Relaxed structures: Fm-3m CsF(110) on F-43m CdSe(110)

1 cell of CsF(110) on 1 of CdSe(110), with [1-10] along [1-10]; the film is strained by +2.7% and +2.7% in the plane and −2.3% along its normal. The learned potential PET-MAD placed the film on the substrate, for up to three pairs of terminations. DFT then relaxed up to 6 Å on each side of the interface, with the rest of the substrate held and the rest of the film rigid, and the same atoms of each slab alone.

The interface (11 Cd, 9 Cs, 9 F and 11 Se atoms), relaxed in r2SCAN+rVV10:
40
Lattice="4.3211 0 0 0 6.1109 0 0 0 53.76" pbc="T T F"
Se 2.166 1.693 6.671
Cd 0.005 0.479 7.403
Cd 2.165 3.071 8.896
Se 0.004 4.598 9.065
Se 2.165 1.574 11.133
Cd 0.005 0.041 11.222
Cd 2.161 3.055 13.328
Se 0 4.583 13.328
Cd 0 0 15.488
Se 2.161 1.528 15.488
Cd 2.161 3.055 17.649
Se 0 4.583 17.649
Cd 0 0 19.809
Se 2.161 1.528 19.809
Cd 2.161 3.055 21.97
Se 0 4.583 21.97
Se 2.164 1.51 24.109
Cd 0.004 6.096 24.139
Cd 2.164 3.032 26.26
Se 0.003 4.571 26.312
Cd 0.004 0.204 28.262
Se 2.164 1.637 28.46
F 0.003 5.876 30.477
Cs 0.001 3.101 30.779
Cs 2.164 0.047 32.503
F 2.161 3.082 32.735
F 4.32 0.04 34.635
Cs 4.317 3.099 34.734
Cs 2.156 0.037 36.74
F 2.156 3.092 36.74
F 4.317 0.037 38.796
Cs 4.317 3.092 38.796
Cs 2.156 0.037 40.852
F 2.156 3.092 40.852
F 4.319 0.037 42.87
Cs 4.309 3.093 42.933
Cs 2.165 0.045 44.994
F 2.157 3.099 45.143
F 0.004 0.031 46.851
Cs 4.317 3.097 47.036

The strained slab of Fm-3m CsF(110) alone (9 Cs and 9 F atoms), relaxed in r2SCAN+rVV10:
18
Lattice="4.3211 0 0 0 6.1109 0 0 0 30.24" pbc="T T F"
Cs 4.311 3.086 6.938
F 4.312 0.024 7.082
F 2.15 3.085 8.811
Cs 2.151 0.03 8.931
Cs 4.311 3.084 11.007
F 4.311 0.029 11.057
Cs 2.15 0.028 13.064
F 2.15 3.083 13.064
F 4.311 0.028 15.12
Cs 4.311 3.083 15.12
Cs 2.15 0.028 17.176
F 2.15 3.083 17.176
F 4.313 0.028 19.195
Cs 4.303 3.084 19.257
Cs 2.159 0.036 21.319
F 2.151 3.09 21.468
F 4.319 0.022 23.176
Cs 4.311 3.088 23.361
